Relaxed structures: Fm-3m Cs2SnCl6(111) on Fd-3m Ge(111)

1 cell of Cs2SnCl6(111) on 3 of Ge(111), with [1-10] along [1-21]; the film is strained by −4.7% and −4.7% in the plane and +2.2% along its normal. The learned potential PET-MAD placed the film on the substrate, for up to three pairs of terminations. DFT then relaxed up to 6 Å on each side of the interface, with the rest of the substrate held and the rest of the film rigid, and the same atoms of each slab alone.

The interface (24 Cl, 8 Cs, 42 Ge, 3 H and 4 Sn atoms), relaxed in r2SCAN+rVV10:
81
Lattice="0 6.9296 0 -6.0012 -3.4648 0 0 0 60.48" pbc="T T F"
H -5.991 1.156 6.895
H -1.99 1.156 6.895
H -3.99 4.621 6.895
Ge -5.992 1.157 8.437
Ge -1.992 1.157 8.437
Ge -3.992 4.622 8.437
Ge -5.993 -1.153 9.216
Ge -3.993 2.312 9.216
Ge -1.992 5.776 9.216
Ge -5.994 -1.154 11.661
Ge -3.993 2.311 11.661
Ge -1.993 5.775 11.661
Ge -3.994 0.001 12.483
Ge -5.994 3.465 12.483
Ge -1.993 3.465 12.483
Ge -4.001 0 14.932
Ge 0 0 14.932
Ge -2 3.465 14.932
Ge -4.001 -2.31 15.749
Ge -2 1.155 15.749
Ge 0 4.62 15.749
Ge -4.001 -2.31 18.199
Ge -2 1.155 18.199
Ge 0 4.62 18.199
Ge -2 -1.155 19.015
Ge -4.001 2.31 19.015
Ge 0 2.31 19.015
Ge -2 -1.155 21.465
Ge -4.001 2.31 21.465
Ge 0 2.31 21.465
Ge -4.001 0 22.282
Ge 0 0 22.282
Ge -2 3.465 22.282
Ge -4.014 0.01 24.736
Ge -2.018 3.467 24.736
Ge -0.008 6.924 24.733
Ge -4.022 -2.314 25.547
Ge -2.014 1.163 25.541
Ge -0.005 4.621 25.563
Ge -4.128 -2.238 28.024
Ge -1.874 1.238 28.013
Ge -0.011 4.48 28.048
Ge -4.008 2.311 28.45
Ge -2.013 -1.141 28.628
Ge -5.987 -1.158 29.248
Cl -2.155 -1.134 30.892
Cs -2.256 2.332 32.107
Cl -5.179 -2.816 32.303
Cl -5.178 0.543 32.303
Sn -0.217 5.794 33.716
Cl -1.522 0.603 34.981
Cl -1.522 4.056 34.983
Cs -4.508 -1.135 35.397
Cl -4.444 2.33 35.356
Cs -0.554 5.797 38.272
Cl -3.566 0.574 38.389
Cl -0.524 2.334 38.385
Cl -3.569 4.089 38.386
Sn -4.554 -1.132 39.825
Cl -5.542 -2.84 41.263
Cl -2.581 -1.135 41.263
Cl -5.539 0.577 41.262
Cs -2.554 2.332 41.378
Cs -4.554 -1.132 44.342
Cl -1.568 0.624 44.457
Cl -4.525 2.334 44.456
Cl -1.565 4.039 44.459
Sn -2.553 2.333 45.896
Cl -3.541 0.625 47.333
Cl -0.581 2.33 47.333
Cl -3.539 4.041 47.332
Cs -0.554 5.797 47.449
Cs -2.55 2.337 50.383
Cl -5.562 -2.879 50.568
Cl -2.527 -1.13 50.571
Cl -5.563 0.623 50.57
Sn -0.548 5.801 52.009
Cl -1.546 0.592 53.42
Cl -4.569 2.337 53.428
Cl -1.547 4.085 53.424
Cs -4.553 -1.127 53.56

The strained slab of Fm-3m Cs2SnCl6(111) alone (24 Cl, 8 Cs and 4 Sn atoms), relaxed in r2SCAN+rVV10:
36
Lattice="0 6.9296 0 -6.0012 -3.4648 0 0 0 34.56" pbc="T T F"
Cs -2.569 2.343 6.578
Cl -5.577 -2.865 6.722
Cl -2.55 -1.121 6.704
Cl -5.575 0.624 6.715
Sn -0.572 5.806 8.129
Cl -1.564 0.585 9.571
Cl -4.602 2.338 9.579
Cl -1.565 4.089 9.561
Cs -4.575 -1.125 9.768
Cs -0.578 5.803 12.694
Cl -3.59 0.58 12.811
Cl -0.549 2.339 12.808
Cl -3.593 4.095 12.808
Sn -4.579 -1.127 14.247
Cl -5.566 -2.834 15.685
Cl -2.606 -1.129 15.685
Cl -5.564 0.582 15.684
Cs -2.579 2.338 15.801
Cs -4.579 -1.127 18.764
Cl -1.593 0.63 18.879
Cl -4.55 2.339 18.878
Cl -1.59 4.045 18.881
Sn -2.578 2.338 20.318
Cl -3.566 0.63 21.755
Cl -0.606 2.336 21.755
Cl -3.564 4.047 21.754
Cs -0.579 5.803 21.871
Cs -2.574 2.343 24.805
Cl -5.587 -2.873 24.991
Cl -2.552 -1.125 24.993
Cl -5.588 0.628 24.992
Sn -0.573 5.807 26.431
Cl -1.571 0.597 27.842
Cl -4.594 2.343 27.85
Cl -1.572 4.09 27.846
Cs -4.578 -1.121 27.982
